Relaxed structures from a DFT study of a neutral Sb atom on Si's site in clean Si(001)-2×1, with its top two layers of Ge

They can include metastable forms and reference structures, such as a clean host or a free molecule. Learned potentials proposed many of the starting structures, and made any amorphous part.

A slab (Ge32H32SbSi191, net moment 1 μB), relaxed in r2SCAN+rVV10 with the first 64 atoms held:
256
Lattice="15.3748 0 0 0 15.3748 0 0 0 32.5" pbc="T T F"
H 1.133 1.922 6
H 2.711 1.922 6
H 4.977 1.922 6
H 6.554 1.922 6
H 8.82 1.922 6
H 10.398 1.922 6
H 12.664 1.922 6
H 14.242 1.922 6
H 1.133 5.766 6
H 2.711 5.766 6
H 4.977 5.766 6
H 6.554 5.766 6
H 8.82 5.766 6
H 10.398 5.766 6
H 12.664 5.766 6
H 14.242 5.766 6
H 1.133 9.609 6
H 2.711 9.609 6
H 4.977 9.609 6
H 6.554 9.609 6
H 8.82 9.609 6
H 10.398 9.609 6
H 12.664 9.609 6
H 14.242 9.609 6
H 1.133 13.453 6
H 2.711 13.453 6
H 4.977 13.453 6
H 6.554 13.453 6
H 8.82 13.453 6
H 10.398 13.453 6
H 12.664 13.453 6
H 14.242 13.453 6
Si 0 1.922 6.968
Si 3.844 1.922 6.968
Si 7.687 1.922 6.968
Si 11.531 1.922 6.968
Si 0 5.766 6.968
Si 3.844 5.766 6.968
Si 7.687 5.766 6.968
Si 11.531 5.766 6.968
Si 0 9.609 6.968
Si 3.844 9.609 6.968
Si 7.687 9.609 6.968
Si 11.531 9.609 6.968
Si 0 13.453 6.968
Si 3.844 13.453 6.968
Si 7.687 13.453 6.968
Si 11.531 13.453 6.968
Si 0 0 8.327
Si 3.844 0 8.327
Si 7.687 0 8.327
Si 11.531 0 8.327
Si 0 3.844 8.327
Si 3.844 3.844 8.327
Si 7.687 3.844 8.327
Si 11.531 3.844 8.327
Si 0 7.687 8.327
Si 3.844 7.687 8.327
Si 7.687 7.687 8.327
Si 11.531 7.687 8.327
Si 0 11.531 8.327
Si 3.844 11.531 8.327
Si 7.687 11.531 8.327
Si 11.531 11.531 8.327
Si 1.922 0.001 9.681
Si 5.765 0 9.687
Si 9.609 0 9.682
Si 13.453 0 9.687
Si 1.922 3.844 9.681
Si 5.766 3.843 9.687
Si 9.609 3.844 9.682
Si 13.453 3.844 9.687
Si 1.922 7.687 9.681
Si 5.765 7.687 9.687
Si 9.609 7.687 9.682
Si 13.453 7.687 9.687
Si 1.922 11.531 9.681
Si 5.765 11.531 9.687
Si 9.609 11.531 9.682
Si 13.453 11.531 9.687
Si 1.922 1.922 11.037
Si 5.765 1.922 11.048
Si 9.609 1.922 11.038
Si 13.453 1.922 11.047
Si 1.922 5.765 11.038
Si 5.765 5.765 11.048
Si 9.609 5.765 11.038
Si 13.453 5.765 11.048
Si 1.922 9.609 11.037
Si 5.765 9.609 11.048
Si 9.609 9.609 11.039
Si 13.454 9.609 11.048
Si 1.923 13.454 11.035
Si 5.764 13.453 11.048
Si 9.609 13.453 11.038
Si 13.454 13.453 11.048
Si 0.007 1.921 12.401
Si 3.837 1.923 12.402
Si 7.692 1.921 12.401
Si 11.526 1.921 12.401
Si 0.006 5.765 12.401
Si 3.837 5.765 12.403
Si 7.692 5.765 12.401
Si 11.526 5.765 12.401
Si 0.007 9.608 12.402
Si 3.837 9.609 12.402
Si 7.692 9.609 12.402
Si 11.526 9.61 12.402
Si 0.009 13.454 12.399
Si 3.836 13.454 12.401
Si 7.692 13.453 12.401
Si 11.525 13.453 12.401
Si 0.015 0 13.76
Si 3.834 0.001 13.76
Si 7.697 0 13.761
Si 11.525 0 13.76
Si 0.008 3.843 13.76
Si 3.831 3.843 13.763
Si 7.691 3.843 13.76
Si 11.521 3.843 13.76
Si 0.013 7.686 13.761
Si 3.835 7.687 13.761
Si 7.696 7.687 13.761
Si 11.526 7.687 13.76
Si 0.012 11.532 13.757
Si 3.829 11.532 13.76
Si 7.692 11.532 13.76
Si 11.521 11.532 13.761
Si 1.925 0.002 15.143
Si 5.764 0 15.099
Si 9.612 -0.001 15.137
Si 1.918 3.842 15.142
Si 5.762 3.843 15.104
Si 9.605 3.841 15.135
Si 13.452 3.841 15.1
Si 1.925 7.685 15.142
Si 5.766 7.688 15.102
Si 9.612 7.689 15.135
Si 13.457 7.686 15.101
Si 1.919 11.529 15.143
Si 5.759 11.537 15.099
Si 9.605 11.533 15.136
Si 13.456 11.536 15.094
Si 13.459 15.371 15.098
Si 13.459 1.916 16.448
Si 5.757 9.615 16.446
Si 13.463 9.615 16.442
Si 1.922 1.923 16.514
Si 5.76 1.919 16.453
Si 9.607 1.921 16.505
Si 1.922 5.763 16.51
Si 5.76 5.766 16.455
Si 9.608 5.765 16.498
Si 13.458 5.762 16.452
Si 1.922 9.605 16.512
Si 9.609 9.61 16.501
Si 1.922 13.453 16.507
Si 5.76 13.457 16.455
Si 9.608 13.454 16.505
Si 13.457 13.452 16.453
Si 3.872 1.927 17.849
Si 7.655 1.911 17.836
Si 11.563 1.909 17.829
Si 15.345 1.915 17.846
Si 3.869 5.762 17.847
Si 7.661 5.769 17.833
Si 11.557 5.758 17.828
Si 15.349 5.761 17.845
Si 3.872 9.611 17.845
Si 7.652 9.622 17.826
Si 11.568 9.626 17.82
Si 15.346 9.602 17.844
Si 11.56 13.449 17.833
Si 3.867 13.455 17.844
Si 7.656 13.464 17.836
Si 15.35 13.451 17.842
Si 3.87 0.004 19.204
Si 7.637 0 19.214
Si 3.902 3.847 19.218
Si 7.635 3.843 19.183
Si 11.612 3.833 19.185
Si 15.344 3.839 19.204
Si 3.876 7.685 19.203
Si 7.608 7.698 19.182
Si 11.591 7.697 19.159
Si 15.32 7.679 19.21
Si 3.892 11.533 19.205
Si 7.654 11.542 19.188
Si 11.583 11.534 19.201
Si 15.347 11.526 19.197
Si 11.557 15.365 19.194
Si 15.32 15.369 19.209
Si 9.625 3.708 20.397
Si 9.609 7.831 20.372
Si 1.908 0.002 20.486
Si 1.932 3.836 20.483
Si 1.912 7.689 20.48
Si 1.93 11.528 20.483
Si 9.613 11.563 20.468
Si 9.605 15.367 20.488
Si 5.745 0.009 20.648
Si 13.427 7.677 20.65
Si 5.784 11.539 20.635
Si 13.471 11.525 20.639
Si 13.426 15.364 20.639
Si 5.79 3.846 20.668
Si 13.472 3.83 20.658
Si 5.747 7.687 20.66
Si 1.916 1.92 21.829
Si 9.586 1.889 21.838
Si 1.917 5.764 21.802
Si 1.919 9.607 21.821
Si 9.605 9.66 21.801
Si 1.918 13.451 21.812
Si 9.607 13.456 21.829
Sb 9.583 5.784 21.895
Si 5.782 1.922 22.045
Si 13.431 1.901 22.03
Si 13.444 5.754 22.043
Si 5.764 9.621 22.018
Si 13.447 9.601 22.019
Si 13.443 13.442 22.023
Si 5.763 13.458 22.019
Si 5.766 5.771 22.061
Ge 0.068 5.886 23.347
Ge 7.749 9.487 23.34
Ge 11.453 9.689 23.334
Ge 0.04 1.771 23.366
Ge 7.766 1.866 23.374
Ge 11.448 2.034 23.364
Ge 3.79 2.067 23.367
Ge 3.763 5.634 23.353
Ge 0.049 9.462 23.362
Ge 3.787 9.753 23.366
Ge 3.781 13.328 23.354
Ge 11.472 13.284 23.379
Ge 0.053 13.576 23.354
Ge 7.733 13.608 23.37
Ge 11.627 5.551 23.625
Ge 7.601 5.837 23.625
Ge 2.866 0.01 24.198
Ge 0.966 3.824 24.202
Ge 10.557 7.639 24.241
Ge 2.862 7.697 24.198
Ge 0.969 11.52 24.196
Ge 8.66 11.549 24.184
Ge 10.525 15.339 24.191
Ge 8.452 3.807 24.675
Ge 8.171 0.033 25.031
Ge 0.498 7.671 25.046
Ge 3.333 11.543 25.048
Ge 11.017 11.476 25.042
Ge 0.501 15.358 25.049
Ge 3.329 3.852 25.053
Ge 8.192 7.767 25.1
Ge 10.993 3.708 25.17

A slab (Ge32H32SbSi191, net moment 1 μB), relaxed in r2SCAN+rVV10 with the first 64 atoms held:
256
Lattice="15.3748 0 0 0 15.3748 0 0 0 32.5" pbc="T T F"
H 1.133 1.922 6
H 2.711 1.922 6
H 4.977 1.922 6
H 6.554 1.922 6
H 8.82 1.922 6
H 10.398 1.922 6
H 12.664 1.922 6
H 14.242 1.922 6
H 1.133 5.766 6
H 2.711 5.766 6
H 4.977 5.766 6
H 6.554 5.766 6
H 8.82 5.766 6
H 10.398 5.766 6
H 12.664 5.766 6
H 14.242 5.766 6
H 1.133 9.609 6
H 2.711 9.609 6
H 4.977 9.609 6
H 6.554 9.609 6
H 8.82 9.609 6
H 10.398 9.609 6
H 12.664 9.609 6
H 14.242 9.609 6
H 1.133 13.453 6
H 2.711 13.453 6
H 4.977 13.453 6
H 6.554 13.453 6
H 8.82 13.453 6
H 10.398 13.453 6
H 12.664 13.453 6
H 14.242 13.453 6
Si 0 1.922 6.968
Si 3.844 1.922 6.968
Si 7.687 1.922 6.968
Si 11.531 1.922 6.968
Si 0 5.766 6.968
Si 3.844 5.766 6.968
Si 7.687 5.766 6.968
Si 11.531 5.766 6.968
Si 0 9.609 6.968
Si 3.844 9.609 6.968
Si 7.687 9.609 6.968
Si 11.531 9.609 6.968
Si 0 13.453 6.968
Si 3.844 13.453 6.968
Si 7.687 13.453 6.968
Si 11.531 13.453 6.968
Si 0 0 8.327
Si 3.844 0 8.327
Si 7.687 0 8.327
Si 11.531 0 8.327
Si 0 3.844 8.327
Si 3.844 3.844 8.327
Si 7.687 3.844 8.327
Si 11.531 3.844 8.327
Si 0 7.687 8.327
Si 3.844 7.687 8.327
Si 7.687 7.687 8.327
Si 11.531 7.687 8.327
Si 0 11.531 8.327
Si 3.844 11.531 8.327
Si 7.687 11.531 8.327
Si 11.531 11.531 8.327
Si 1.922 0 9.682
Si 5.766 0 9.686
Si 9.609 0 9.682
Si 13.453 0 9.684
Si 1.922 3.843 9.682
Si 5.765 3.843 9.687
Si 9.609 3.843 9.682
Si 13.453 3.843 9.687
Si 1.922 7.687 9.682
Si 5.766 7.687 9.687
Si 9.609 7.687 9.682
Si 13.453 7.687 9.686
Si 1.922 11.532 9.682
Si 5.765 11.532 9.687
Si 9.609 11.532 9.682
Si 13.453 11.532 9.687
Si 1.922 1.921 11.039
Si 5.766 1.921 11.047
Si 9.609 1.921 11.039
Si 13.453 1.92 11.045
Si 1.921 5.765 11.039
Si 5.765 5.765 11.047
Si 9.61 5.765 11.038
Si 13.453 5.766 11.047
Si 1.921 9.61 11.039
Si 5.765 9.609 11.047
Si 9.61 9.61 11.039
Si 13.453 9.609 11.047
Si 1.922 13.453 11.039
Si 5.766 13.454 11.047
Si 9.609 13.453 11.039
Si 13.453 13.455 11.045
Si 0.004 1.919 12.4
Si 3.839 1.92 12.402
Si 7.692 1.92 12.402
Si 11.528 1.918 12.4
Si 0.004 5.764 12.402
Si 3.838 5.765 12.401
Si 7.693 5.764 12.401
Si 11.527 5.765 12.402
Si 0.004 9.61 12.402
Si 3.839 9.61 12.401
Si 7.692 9.61 12.401
Si 11.527 9.61 12.402
Si 0.004 13.455 12.4
Si 3.839 13.455 12.402
Si 7.692 13.454 12.402
Si 11.527 13.457 12.4
Si 0.006 0 13.763
Si 3.834 0 13.765
Si 7.693 0 13.763
Si 11.522 0 13.765
Si 0.005 3.84 13.758
Si 3.837 3.843 13.76
Si 7.698 3.842 13.761
Si 11.529 3.84 13.756
Si 0.004 7.687 13.76
Si 3.831 7.688 13.759
Si 7.695 7.687 13.758
Si 11.523 7.688 13.761
Si 0.005 11.534 13.758
Si 3.837 11.533 13.76
Si 7.697 11.532 13.761
Si 11.529 11.535 13.756
Si 1.92 0 15.14
Si 5.764 0 15.108
Si 9.605 0 15.141
Si 13.452 0 15.107
Si 1.92 3.835 15.129
Si 5.767 3.839 15.104
Si 9.617 3.834 15.129
Si 13.454 3.842 15.106
Si 1.917 7.687 15.136
Si 5.764 7.687 15.098
Si 9.607 7.687 15.135
Si 13.451 7.687 15.107
Si 1.92 11.54 15.129
Si 5.767 11.536 15.104
Si 9.617 11.541 15.129
Si 13.454 11.533 15.106
Si 5.765 5.767 16.449
Si 1.922 1.921 16.507
Si 5.766 1.921 16.463
Si 9.61 1.921 16.508
Si 13.454 1.921 16.46
Si 1.906 5.756 16.491
Si 9.624 5.756 16.49
Si 13.451 5.764 16.458
Si 1.906 9.619 16.49
Si 5.765 9.608 16.45
Si 9.624 9.619 16.49
Si 13.451 9.611 16.459
Si 1.922 13.454 16.508
Si 5.766 13.454 16.463
Si 9.61 13.454 16.508
Si 13.454 13.454 16.46
Si 3.869 1.916 17.845
Si 7.663 1.921 17.846
Si 11.556 1.918 17.842
Si 15.351 1.924 17.844
Si 3.856 5.735 17.817
Si 7.674 5.729 17.816
Si 11.556 5.766 17.846
Si 15.346 5.759 17.844
Si 3.856 9.639 17.817
Si 7.674 9.646 17.816
Si 11.556 9.609 17.846
Si 15.347 9.616 17.844
Si 3.869 13.459 17.846
Si 7.663 13.453 17.847
Si 11.556 13.457 17.843
Si 15.351 13.45 17.844
Si 3.741 7.687 19.111
Si 7.808 7.687 19.091
Si 3.891 0 19.219
Si 7.664 0 19.207
Si 11.578 0 19.209
Si 15.353 0 19.196
Si 3.861 3.837 19.207
Si 7.647 3.837 19.221
Si 11.559 3.841 19.197
Si 15.325 3.842 19.212
Si 11.59 7.687 19.212
Si 15.328 7.688 19.192
Si 3.862 11.539 19.207
Si 7.647 11.538 19.222
Si 11.559 11.533 19.197
Si 15.326 11.533 19.212
Si 1.928 0.001 20.496
Si 9.62 0 20.495
Si 1.91 3.84 20.497
Si 9.61 3.838 20.496
Si 1.878 7.689 20.514
Si 9.649 7.687 20.519
Si 1.91 11.536 20.498
Si 9.611 11.536 20.496
Si 5.787 0 20.649
Si 13.477 0 20.63
Si 5.743 3.804 20.642
Si 13.43 3.844 20.641
Si 13.472 7.688 20.644
Si 13.431 11.531 20.641
Si 5.743 11.571 20.642
Sb 5.788 7.687 20.685
Si 1.921 1.921 21.829
Si 9.613 1.919 21.829
Si 1.914 5.758 21.831
Si 9.601 5.752 21.835
Si 1.915 9.619 21.83
Si 9.602 9.622 21.833
Si 1.921 13.456 21.831
Si 9.613 13.455 21.83
Si 5.766 1.905 22.043
Si 13.454 1.917 22.012
Si 13.45 5.764 22.021
Si 13.45 9.611 22.021
Si 5.766 13.471 22.043
Si 13.454 13.458 22.012
Si 5.75 5.587 22.182
Si 5.751 9.787 22.182
Ge 3.778 1.784 23.373
Ge 11.486 1.778 23.357
Ge 0.05 2.048 23.355
Ge 7.754 2.057 23.37
Ge 0.049 5.627 23.364
Ge 7.784 5.602 23.421
Ge 3.732 5.882 23.415
Ge 11.472 5.9 23.36
Ge 3.733 9.495 23.415
Ge 11.472 9.477 23.36
Ge 0.05 9.743 23.363
Ge 7.784 9.771 23.422
Ge 0.049 13.321 23.357
Ge 7.754 13.316 23.369
Ge 3.778 13.593 23.373
Ge 11.485 13.599 23.356
Ge 8.669 -0.001 24.199
Ge 2.827 3.815 24.239
Ge 10.587 3.832 24.205
Ge 0.939 7.685 24.229
Ge 10.587 11.546 24.206
Ge 2.828 11.562 24.24
Ge 0.965 15.372 24.204
Ge 8.644 7.686 24.25
Ge 11.028 0.001 25.049
Ge 11.017 7.69 25.046
Ge 3.321 0.002 25.059
Ge 0.464 3.83 25.052
Ge 8.242 3.808 25.089
Ge 3.302 7.689 25.088
Ge 0.465 11.538 25.053
Ge 8.243 11.565 25.09

A slab (Ge32H32SbSi191, net moment 1 μB), relaxed in r2SCAN+rVV10 with the first 64 atoms held:
256
Lattice="15.3748 0 0 0 15.3748 0 0 0 32.5" pbc="T T F"
H 1.133 1.922 6
H 2.711 1.922 6
H 4.977 1.922 6
H 6.554 1.922 6
H 8.82 1.922 6
H 10.398 1.922 6
H 12.664 1.922 6
H 14.242 1.922 6
H 1.133 5.766 6
H 2.711 5.766 6
H 4.977 5.766 6
H 6.554 5.766 6
H 8.82 5.766 6
H 10.398 5.766 6
H 12.664 5.766 6
H 14.242 5.766 6
H 1.133 9.609 6
H 2.711 9.609 6
H 4.977 9.609 6
H 6.554 9.609 6
H 8.82 9.609 6
H 10.398 9.609 6
H 12.664 9.609 6
H 14.242 9.609 6
H 1.133 13.453 6
H 2.711 13.453 6
H 4.977 13.453 6
H 6.554 13.453 6
H 8.82 13.453 6
H 10.398 13.453 6
H 12.664 13.453 6
H 14.242 13.453 6
Si 0 1.922 6.968
Si 3.844 1.922 6.968
Si 7.687 1.922 6.968
Si 11.531 1.922 6.968
Si 0 5.766 6.968
Si 3.844 5.766 6.968
Si 7.687 5.766 6.968
Si 11.531 5.766 6.968
Si 0 9.609 6.968
Si 3.844 9.609 6.968
Si 7.687 9.609 6.968
Si 11.531 9.609 6.968
Si 0 13.453 6.968
Si 3.844 13.453 6.968
Si 7.687 13.453 6.968
Si 11.531 13.453 6.968
Si 0 0 8.327
Si 3.844 0 8.327
Si 7.687 0 8.327
Si 11.531 0 8.327
Si 0 3.844 8.327
Si 3.844 3.844 8.327
Si 7.687 3.844 8.327
Si 11.531 3.844 8.327
Si 0 7.687 8.327
Si 3.844 7.687 8.327
Si 7.687 7.687 8.327
Si 11.531 7.687 8.327
Si 0 11.531 8.327
Si 3.844 11.531 8.327
Si 7.687 11.531 8.327
Si 11.531 11.531 8.327
Si 1.922 0 9.682
Si 5.765 0 9.686
Si 9.609 0 9.682
Si 13.453 0 9.684
Si 1.922 3.843 9.682
Si 5.766 3.843 9.687
Si 9.609 3.843 9.682
Si 13.453 3.843 9.687
Si 1.922 7.687 9.682
Si 5.765 7.687 9.687
Si 9.609 7.687 9.682
Si 13.453 7.687 9.686
Si 1.922 11.532 9.682
Si 5.766 11.532 9.687
Si 9.609 11.532 9.682
Si 13.453 11.532 9.687
Si 1.922 1.921 11.039
Si 5.766 1.921 11.047
Si 9.609 1.921 11.039
Si 13.453 1.92 11.045
Si 1.921 5.765 11.039
Si 5.766 5.765 11.047
Si 9.61 5.765 11.039
Si 13.453 5.765 11.047
Si 1.921 9.61 11.039
Si 5.766 9.609 11.047
Si 9.61 9.61 11.039
Si 13.453 9.609 11.047
Si 1.922 13.454 11.039
Si 5.766 13.454 11.047
Si 9.609 13.453 11.039
Si 13.453 13.455 11.045
Si 0.004 1.918 12.4
Si 3.839 1.921 12.402
Si 7.692 1.92 12.402
Si 11.527 1.919 12.4
Si 0.004 5.765 12.402
Si 3.839 5.764 12.401
Si 7.693 5.764 12.401
Si 11.527 5.765 12.402
Si 0.004 9.61 12.402
Si 3.838 9.611 12.401
Si 7.693 9.61 12.401
Si 11.527 9.61 12.402
Si 0.004 13.456 12.4
Si 3.839 13.455 12.402
Si 7.692 13.455 12.402
Si 11.528 13.456 12.4
Si 0.009 0 13.764
Si 3.838 0 13.763
Si 7.697 0 13.765
Si 11.525 0 13.763
Si 0.002 3.839 13.756
Si 3.834 3.843 13.761
Si 7.694 3.842 13.76
Si 11.526 3.84 13.758
Si 0.008 7.687 13.761
Si 3.836 7.688 13.758
Si 7.7 7.687 13.759
Si 11.527 7.688 13.76
Si 0.001 11.535 13.756
Si 3.834 11.533 13.761
Si 7.694 11.532 13.76
Si 11.526 11.535 13.758
Si 1.926 0 15.14
Si 5.767 0 15.108
Si 9.611 0 15.141
Si 13.454 0 15.107
Si 1.914 3.834 15.129
Si 5.764 3.839 15.104
Si 9.611 3.834 15.13
Si 13.452 3.841 15.106
Si 1.924 7.687 15.135
Si 5.767 7.688 15.098
Si 9.614 7.687 15.136
Si 13.455 7.687 15.107
Si 1.914 11.541 15.129
Si 5.764 11.536 15.104
Si 9.611 11.54 15.129
Si 13.452 11.533 15.106
Si 5.766 5.767 16.45
Si 5.766 9.608 16.45
Si 1.921 1.921 16.508
Si 5.765 1.921 16.463
Si 9.609 1.921 16.508
Si 13.452 1.921 16.46
Si 1.907 5.756 16.489
Si 9.625 5.756 16.49
Si 13.454 5.764 16.458
Si 1.907 9.619 16.49
Si 9.625 9.619 16.491
Si 13.454 9.61 16.458
Si 1.921 13.454 16.508
Si 5.765 13.454 16.463
Si 9.609 13.453 16.507
Si 13.452 13.454 16.46
Si 3.868 1.921 17.847
Si 7.662 1.916 17.846
Si 11.555 1.924 17.844
Si 15.35 1.918 17.843
Si 3.857 5.729 17.815
Si 7.675 5.735 17.817
Si 11.559 5.758 17.844
Si 15.349 5.766 17.845
Si 3.857 9.646 17.816
Si 7.675 9.639 17.817
Si 11.559 9.616 17.844
Si 15.349 9.608 17.846
Si 3.868 13.454 17.846
Si 7.662 13.459 17.845
Si 11.554 13.451 17.843
Si 15.35 13.456 17.842
Si 3.722 7.687 19.092
Si 7.79 7.687 19.111
Si 3.867 0 19.207
Si 7.64 0 19.219
Si 11.553 0 19.196
Si 15.327 0 19.209
Si 3.884 3.837 19.221
Si 7.669 3.836 19.207
Si 11.58 3.841 19.212
Si 15.346 3.842 19.197
Si 11.578 7.687 19.192
Si 15.316 7.687 19.212
Si 3.884 11.538 19.221
Si 7.67 11.539 19.207
Si 11.58 11.533 19.212
Si 15.346 11.533 19.197
Si 1.911 0 20.495
Si 9.603 -0.001 20.496
Si 1.92 3.839 20.495
Si 9.621 3.84 20.498
Si 1.882 7.687 20.52
Si 9.653 7.687 20.514
Si 1.921 11.537 20.495
Si 9.621 11.535 20.497
Si 5.743 0 20.649
Si 13.429 -0.001 20.63
Si 5.788 3.804 20.643
Si 13.475 3.843 20.641
Si 13.434 7.687 20.644
Si 13.475 11.531 20.64
Si 5.788 11.571 20.642
Sb 5.742 7.687 20.685
Si 1.917 1.921 21.829
Si 9.609 1.92 21.83
Si 1.929 5.752 21.834
Si 9.615 5.757 21.831
Si 1.929 9.624 21.834
Si 9.616 9.617 21.831
Si 1.919 13.455 21.829
Si 9.61 13.455 21.83
Si 5.764 1.904 22.043
Si 13.451 1.916 22.012
Si 13.455 5.764 22.021
Si 13.455 9.61 22.02
Si 5.765 13.47 22.043
Si 13.452 13.457 22.012
Si 5.78 5.587 22.183
Si 5.78 9.787 22.182
Ge 0.045 1.776 23.355
Ge 7.752 1.782 23.373
Ge 3.776 2.058 23.369
Ge 11.481 2.052 23.355
Ge 3.747 5.601 23.423
Ge 11.482 5.63 23.364
Ge 0.059 5.897 23.36
Ge 7.797 5.879 23.416
Ge 0.059 9.475 23.359
Ge 7.798 9.493 23.414
Ge 11.481 9.746 23.363
Ge 3.746 9.772 23.421
Ge 3.778 13.316 23.371
Ge 11.482 13.323 23.356
Ge 0.046 13.596 23.356
Ge 7.752 13.59 23.374
Ge 2.861 0 24.2
Ge 10.565 0.001 24.201
Ge 0.941 3.828 24.209
Ge 8.703 3.812 24.241
Ge 2.885 7.687 24.247
Ge 10.59 7.688 24.227
Ge 0.943 11.542 24.207
Ge 8.703 11.559 24.24
Ge 0.503 -0.002 25.047
Ge 0.513 7.686 25.044
Ge 8.209 -0.001 25.058
Ge 3.288 3.808 25.091
Ge 11.066 3.834 25.053
Ge 8.229 7.686 25.087
Ge 11.066 11.542 25.053
Ge 3.288 11.565 25.09
